Relaxed surfaces of As3Ni4P2 (P-6m2)

Miller indices refer to the conventional cell with roughly a = 3.6 Å, c = 11.8 Å. A slab's termination, or an adsorbate's site, needn't be the most stable one. Unless it was free, the lattice is the bulk crystal's, which may come from another functional.

A (0001) slab (As3Ni4P2), relaxed in RPBE:
9
Lattice="3.645 0 0 -1.8225 3.1566 0 0 0 23.5763" pbc="T T F"
P 0 2.104 7.005
Ni 0 0 7.884
As 1.822 1.052 9.134
Ni 0 0 10.533
As 0 2.104 11.788
Ni 0 0 13.044
As 1.822 1.052 14.442
Ni 0 0 15.692
P 0 2.104 16.571

A (0001) slab with H added as an adsorbate (As9HNi12P6), relaxed in RPBE with the first 18 atoms held:
28
Lattice="0 6.3133 0 -5.4674 3.1566 0 0 0 23.5763" pbc="T T F"
P -3.645 2.104 5.755
P 0 2.104 5.755
P -1.822 5.261 5.755
Ni 0 0 6.634
Ni -1.822 3.157 6.634
Ni -3.645 6.313 6.634
As -1.822 1.052 7.884
As -3.645 4.209 7.884
As 0 4.209 7.884
Ni 0 0 9.283
Ni -1.822 3.157 9.283
Ni -3.645 6.313 9.283
As -3.645 2.104 10.538
As 0 2.104 10.538
As -1.822 5.261 10.538
Ni 0 0 11.794
Ni -1.822 3.157 11.794
Ni -3.645 6.313 11.794
As -3.6 4.183 13.144
As 0 4.261 13.144
As -1.868 7.339 13.144
Ni 0 0.014 14.424
Ni -1.81 3.149 14.424
Ni -3.657 6.306 14.424
P -3.645 2.104 15.305
P 0 2.104 15.333
P -1.822 5.261 15.305
H 0 2.104 16.764

A (0001) slab with H added as an adsorbate (As9HNi12P6), relaxed in RPBE with the first 18 atoms held:
28
Lattice="0 6.3133 0 -5.4674 3.1566 0 0 0 23.5763" pbc="T T F"
P -3.645 2.104 5.755
P 0 2.104 5.755
P -1.822 5.261 5.755
Ni 0 0 6.634
Ni -1.822 3.157 6.634
Ni -3.645 6.313 6.634
As -1.822 1.052 7.884
As -3.645 4.209 7.884
As 0 4.209 7.884
Ni 0 0 9.283
Ni -1.822 3.157 9.283
Ni -3.645 6.313 9.283
As -3.645 2.104 10.538
As 0 2.104 10.538
As -1.822 5.261 10.538
Ni 0 0 11.794
Ni -1.822 3.157 11.794
Ni -3.645 6.313 11.794
As -1.849 7.35 13.132
As -3.615 4.221 13.205
As -5.442 7.385 13.205
Ni -5.443 3.186 14.399
Ni -1.784 3.163 14.399
Ni -3.605 6.336 14.448
P -3.623 2.152 15.295
P -1.771 5.256 15.295
P -0.193 1.993 15.464
H -4.409 5.872 15.917
